Relaxed structures: Hf3AlN2

One point defect at a time was put into Hf3AlN2: Hf-on-Al antisite; Al-on-Hf antisite (6-fold site). The perfect cell has 48 atoms. Its lattice was held, and the atoms relaxed.

Hf3AlN2 (P63/mmc), relaxed in r2SCAN:
{"group": "P6_3/mmc", "cell": {"a": 3.171, "c": 19.623}, "sites": [["Al", "2b", 0, 0, 0.25], ["Hf", "2a", 0, 0, 0], ["Hf", "4f", "1/3", "2/3", 0.1346], ["N", "4f", "1/3", "2/3", 0.5654]]}

Hf3AlN2 (P63/mmc), relaxed in PBEsol:
{"group": "P6_3/mmc", "cell": {"a": 3.157, "c": 19.501}, "sites": [["Al", "2b", 0, 0, 0.25], ["Hf", "2a", 0, 0, 0], ["Hf", "4f", "1/3", "2/3", 0.1338], ["N", "4f", "1/3", "2/3", 0.5663]]}

Hf3AlN2 (P63/mmc), relaxed in r2SCAN+D3(BJ)-ATM:
{"group": "P6_3/mmc", "cell": {"a": 3.164, "c": 19.575}, "sites": [["Al", "2b", 0, 0, 0.25], ["Hf", "2a", 0, 0, 0], ["Hf", "4f", "1/3", "2/3", 0.1347], ["N", "4f", "1/3", "2/3", 0.5655]]}

A neutral Hf-on-Al antisite in Hf3AlN2 (P63/mmc), 48-atom cell, relaxed in r2SCAN:
{"group": "P-6m2", "cell": {"a": 6.342, "c": 19.623}, "sites": [["Al", "1f", "2/3", "1/3", 0.5], ["Al", "3j", 0.1551, 0.3102, 0], ["Al", "3k", 0.1663, 0.3326, 0.5], ["Hf", "1e", "2/3", "1/3", 0], ["Hf", "2g", 0, 0, 0.3855], ["Hf", "2h", "1/3", "2/3", 0.1124], ["Hf", "2i", "2/3", "1/3", 0.2534], ["Hf", "6n", 0.1675, 0.335, 0.2528], ["Hf", "6n", 0.3303, 0.1651, 0.1193], ["Hf", "6n", 0.5003, 0.0006, 0.3858], ["N", "2g", 0, 0, 0.1886], ["N", "2h", "1/3", "2/3", 0.3177], ["N", "6n", 0.0025, 0.5012, 0.1872], ["N", "6n", 0.3331, 0.1666, 0.3174]]}

A neutral Hf-on-Al antisite in Hf3AlN2 (P63/mmc), 48-atom cell, relaxed in PBEsol:
{"group": "P-6m2", "cell": {"a": 6.315, "c": 19.501}, "sites": [["Al", "1f", "2/3", "1/3", 0.5], ["Al", "3j", 0.157, 0.3139, 0], ["Al", "3k", 0.1664, 0.3329, 0.5], ["Hf", "1e", "2/3", "1/3", 0], ["Hf", "2g", 0, 0, 0.3846], ["Hf", "2h", "1/3", "2/3", 0.1136], ["Hf", "2i", "2/3", "1/3", 0.2529], ["Hf", "6n", 0.1674, 0.3348, 0.2525], ["Hf", "6n", 0.3307, 0.1654, 0.1195], ["Hf", "6n", 0.5003, 0.0005, 0.3849], ["N", "2g", 0, 0, 0.1875], ["N", "2h", "1/3", "2/3", 0.3183], ["N", "6n", 0.0029, 0.5015, 0.1861], ["N", "6n", 0.3331, 0.1666, 0.3181]]}

A neutral Hf-on-Al antisite in Hf3AlN2 (P63/mmc), 48-atom cell, relaxed in r2SCAN+D3(BJ)-ATM:
{"group": "P-6m2", "cell": {"a": 6.328, "c": 19.575}, "sites": [["Al", "1b", 0, 0, 0.5], ["Al", "3j", 0.023, 0.5115, 0], ["Al", "3k", 0.0007, 0.5004, 0.5], ["Hf", "1a", 0, 0, 0], ["Hf", "2g", 0, 0, 0.2534], ["Hf", "2h", "1/3", "2/3", 0.3856], ["Hf", "2i", "2/3", "1/3", 0.1123], ["Hf", "6n", 0.1682, 0.3364, 0.1192], ["Hf", "6n", 0.3327, 0.1664, 0.386], ["Hf", "6n", 0.5008, 0.0016, 0.2528], ["N", "2h", "1/3", "2/3", 0.1885], ["N", "2i", "2/3", "1/3", 0.3178], ["N", "6n", 0.1668, 0.3335, 0.3175], ["N", "6n", 0.3359, 0.1679, 0.1871]]}

A neutral Al-on-Hf antisite (6-fold site) in Hf3AlN2 (P63/mmc), 48-atom cell, relaxed in r2SCAN:
{"group": "P-3m1", "cell": {"a": 6.342, "c": 19.623}, "sites": [["Al", "1a", 0, 0, 0], ["Al", "2c", 0, 0, 0.249], ["Al", "6i", 0.0011, 0.5006, 0.751], ["Hf", "1b", 0, 0, 0.5], ["Hf", "2d", "1/3", "2/3", 0.6351], ["Hf", "2d", "1/3", "2/3", 0.8658], ["Hf", "3e", 0, 0.5, 0], ["Hf", "3f", 0, 0.5, 0.5], ["Hf", "6i", 0.1666, 0.3333, 0.3652], ["Hf", "6i", 0.1671, 0.3343, 0.133], ["N", "2d", "1/3", "2/3", 0.0653], ["N", "2d", "1/3", "2/3", 0.4345], ["N", "6i", 0.1584, 0.3168, 0.9381], ["N", "6i", 0.1666, 0.3333, 0.5654]]}

A neutral Al-on-Hf antisite (6-fold site) in Hf3AlN2 (P63/mmc), 48-atom cell, relaxed in PBEsol:
{"group": "P-3m1", "cell": {"a": 6.315, "c": 19.501}, "sites": [["Al", "1a", 0, 0, 0], ["Al", "2c", 0, 0, 0.2491], ["Al", "6i", 0.0023, 0.5011, 0.7511], ["Hf", "1b", 0, 0, 0.5], ["Hf", "2d", "1/3", "2/3", 0.6342], ["Hf", "2d", "1/3", "2/3", 0.8672], ["Hf", "3e", 0, 0.5, 0], ["Hf", "3f", 0, 0.5, 0.5], ["Hf", "6i", 0.1667, 0.3334, 0.3659], ["Hf", "6i", 0.1671, 0.3341, 0.1323], ["N", "2d", "1/3", "2/3", 0.0663], ["N", "2d", "1/3", "2/3", 0.4335], ["N", "6i", 0.1583, 0.3167, 0.9374], ["N", "6i", 0.1666, 0.3332, 0.5664]]}

A neutral Al-on-Hf antisite (6-fold site) in Hf3AlN2 (P63/mmc), 48-atom cell, relaxed in r2SCAN+D3(BJ)-ATM:
{"group": "P-3m1", "cell": {"a": 6.328, "c": 19.575}, "sites": [["Al", "1a", 0, 0, 0], ["Al", "2c", 0, 0, 0.249], ["Al", "6i", 0.0011, 0.5006, 0.751], ["Hf", "1b", 0, 0, 0.5], ["Hf", "2d", "1/3", "2/3", 0.6352], ["Hf", "2d", "1/3", "2/3", 0.8658], ["Hf", "3e", 0, 0.5, 0], ["Hf", "3f", 0, 0.5, 0.5], ["Hf", "6i", 0.1666, 0.3333, 0.365], ["Hf", "6i", 0.1671, 0.3342, 0.1331], ["N", "2d", "1/3", "2/3", 0.0654], ["N", "2d", "1/3", "2/3", 0.4344], ["N", "6i", 0.1584, 0.3167, 0.9381], ["N", "6i", 0.1667, 0.3333, 0.5655]]}
